Relaxed structures: Fm-3m YP(100) on Fm-3m PbS(100)

1 cell of YP(100) on 1 of PbS(100), with [01-1] along [011]; the film is strained by +4.9% and +4.9% in the plane and −1.2% along its normal. The learned potential PET-MAD placed the film on the substrate, for up to three pairs of terminations. DFT then relaxed up to 6 Å on each side of the interface, with the rest of the substrate held and the rest of the film rigid, and the same atoms of each slab alone.

The interface (5 P, 8 Pb, 8 S and 5 Y atoms), relaxed in r2SCAN+rVV10:
26
Lattice="4.2033 0 0 0 4.2033 0 0 0 48" pbc="T T F"
Pb 2.106 2.104 6.539
S 0.006 0.008 6.585
S 2.107 2.099 9.316
Pb 0.003 4.201 9.36
S 0 0 12.469
Pb 2.102 2.102 12.469
Pb 0 0 15.441
S 2.102 2.102 15.441
S 0 0 18.414
Pb 2.102 2.102 18.414
Pb 0 0 21.386
S 2.102 2.102 21.386
S 0.001 0.001 24.27
Pb 2.102 2.104 24.3
Pb 0 0.002 27.418
S 2.102 2.104 27.48
P 0 0.002 30.237
Y 2.102 2.103 30.224
Y 0.001 0.002 33.044
P 2.102 2.103 33.033
P 0.001 0.002 35.834
Y 2.103 2.103 35.834
P 2.098 2.104 38.623
Y 0.003 0.005 38.657
Y 2.103 2.107 41.337
P 0.002 0.004 41.46

The strained slab of Fm-3m YP(100) alone (5 P and 5 Y atoms), relaxed in r2SCAN+rVV10:
10
Lattice="4.2033 0 0 0 4.2033 0 0 0 25.6" pbc="T T F"
P 0.005 0.001 7.177
Y 2.107 2.103 7.301
Y 0.006 0.001 9.987
P 2.107 2.103 10.009
P 0.006 0 12.8
Y 2.108 2.102 12.8
Y 0.009 0.004 15.624
P 2.103 2.103 15.589
Y 2.108 2.106 18.303
P 0.007 0.002 18.426
